Relaxed crystal structures

ZnHf6N3 (P21/m), relaxed in r2SCAN+rVV10:
{"group": "P2_1/m", "cell": {"a": 9.931, "b": 3.183, "c": 10.066, "beta": 108.34}, "sites": [["Zn", "2e", 0.1119, 0.25, 0.3652], ["Hf", "2e", 0.0432, 0.25, 0.873], ["Hf", "2e", 0.2593, 0.25, 0.1689], ["Hf", "2e", 0.4484, 0.25, 0.7354], ["Hf", "2e", 0.641, 0.25, 0.5474], ["Hf", "2e", 0.6535, 0.25, 0.0508], ["Hf", "2e", 0.8439, 0.25, 0.3626], ["N", "2e", 0.2355, 0.25, 0.7859], ["N", "2e", 0.451, 0.25, 0.3584], ["N", "2e", 0.8581, 0.25, 0.9769]]}

Hf2Zn (I4/mmm), relaxed in r2SCAN+rVV10:
{"group": "I4/mmm", "cell": {"a": 3.221, "c": 11.157}, "sites": [["Hf", "4e", 0, 0, 0.3418], ["Zn", "2a", 0, 0, 0]]}

Hf2N (Pnnm), no spin, relaxed in r2SCAN+rVV10:
{"group": "Pnnm", "cell": {"a": 5.17, "b": 5.475, "c": 3.221}, "sites": [["Hf", "4g", 0.2685, 0.3228, 0], ["N", "2a", 0, 0, 0]]}

Hf4N5 (I4/m), relaxed in r2SCAN+rVV10:
{"group": "I4/m", "cell": {"a": 7.131, "c": 4.408}, "sites": [["Hf", "8h", 0.1029, 0.2897, 0], ["N", "2a", 0, 0, 0], ["N", "8h", 0.1834, 0.6083, 0]]}

Hf4N3 (R3m), relaxed in LDA:
{"group": "R3m", "cell": {"a": 3.141, "c": 31.174}, "sites": [["Hf", "3a", 0, 0, 0], ["Hf", "3a", 0, 0, 0.1655], ["Hf", "3a", 0, 0, 0.4163], ["Hf", "3a", 0, 0, 0.5849], ["N", "3a", 0, 0, 0.2911], ["N", "3a", 0, 0, 0.7892], ["N", "3a", 0, 0, 0.8763]]}

HfZn (Pm-3m), relaxed in r2SCAN+rVV10:
{"group": "Pm-3m", "cell": {"a": 3.266}, "sites": [["Hf", "1a", 0, 0, 0], ["Zn", "1b", 0.5, 0.5, 0.5]]}

Hf6Zn6N (Fd-3m), relaxed in r2SCAN+rVV10:
{"group": "Fd-3m", "origin": 2, "cell": {"a": 11.854}, "sites": [["Hf", "48f", 0.4344, 0.125, 0.125], ["Zn", "16c", 0, 0, 0], ["Zn", "32e", 0.2063, 0.2063, 0.2063], ["N", "8b", 0.375, 0.375, 0.375]]}

Hf3ZnN (Cmcm), relaxed in r2SCAN+rVV10:
{"group": "Cmcm", "cell": {"a": 3.306, "b": 11.178, "c": 8.736}, "sites": [["Hf", "4c", 0, 0.0486, 0.25], ["Hf", "8f", 0, 0.3711, 0.047], ["Zn", "4c", 0, 0.7464, 0.25], ["N", "4a", 0, 0, 0]]}

Hf5Zn3 (P4/mmm), relaxed in r2SCAN+rVV10:
{"group": "P4/mmm", "cell": {"a": 3.216, "c": 14.561}, "sites": [["Hf", "1a", 0, 0, 0], ["Hf", "2g", 0, 0, 0.2378], ["Hf", "2h", 0.5, 0.5, 0.3784], ["Zn", "1b", 0, 0, 0.5], ["Zn", "2h", 0.5, 0.5, 0.1169]]}

ScN (Fm-3m), no spin, relaxed in r2SCAN+rVV10:
{"group": "Fm-3m", "cell": {"a": 4.489}, "sites": [["Sc", "4a", 0, 0, 0], ["N", "4b", 0.5, 0.5, 0.5]]}
